Relaxed crystal structures

TaSeS (R3m), relaxed in r2SCAN:
{"group": "R3m", "cell": {"a": 3.406, "c": 19.628}, "sites": [["Ta", "3a", 0, 0, 0], ["S", "3a", 0, 0, 0.2569], ["Se", "3a", 0, 0, 0.4204]]}

TaSeS (R3m), relaxed in LDA:
{"group": "R3m", "cell": {"a": 3.33, "c": 18.166}, "sites": [["Ta", "3a", 0, 0, 0], ["S", "3a", 0, 0, 0.251], ["Se", "3a", 0, 0, 0.4276]]}

TaSeS (Pm), relaxed in r2SCAN:
{"group": "Pm", "cell": {"a": 5.913, "b": 3.401, "c": 6.868, "beta": 107.08}, "sites": [["Ta", "1a", 0, 0, 0], ["Ta", "1b", 0.4654, 0.5, 0.0007], ["S", "1a", 0.4003, 0, 0.2393], ["S", "1a", 0.2379, 0, 0.7618], ["Se", "1b", 0.8981, 0.5, 0.2496], ["Se", "1b", 0.7275, 0.5, 0.7512]]}

NbSeS (Pm), relaxed in r2SCAN:
{"group": "Pm", "cell": {"a": 5.919, "b": 3.418, "c": 6.862, "beta": 107.4}, "sites": [["Nb", "1a", 0, 0, 0], ["Nb", "1b", 0.4851, 0.5, 0.0005], ["S", "1a", 0.4073, 0, 0.2379], ["S", "1a", 0.2429, 0, 0.7632], ["Se", "1b", 0.9128, 0.5, 0.2554], ["Se", "1b", 0.7353, 0.5, 0.7454]]}

TaSeS (P3m1), relaxed in r2SCAN:
{"group": "P3m1", "cell": {"a": 3.443, "c": 6.37}, "sites": [["Ta", "1a", 0, 0, 0], ["S", "1b", "1/3", "2/3", 0.2311], ["Se", "1c", "2/3", "1/3", 0.738]]}

TaSeS (Cm), relaxed in r2SCAN:
{"group": "Cm", "cell": {"a": 13.313, "b": 3.401, "c": 5.915, "beta": 99.05}, "sites": [["Ta", "2a", 0, 0, 0], ["Ta", "2a", 0.5004, 0, 0.465], ["S", "2a", 0.1194, 0, 0.3604], ["S", "2a", 0.8809, 0, 0.2765], ["Se", "2a", 0.6244, 0, 0.8563], ["Se", "2a", 0.3757, 0, 0.768]]}
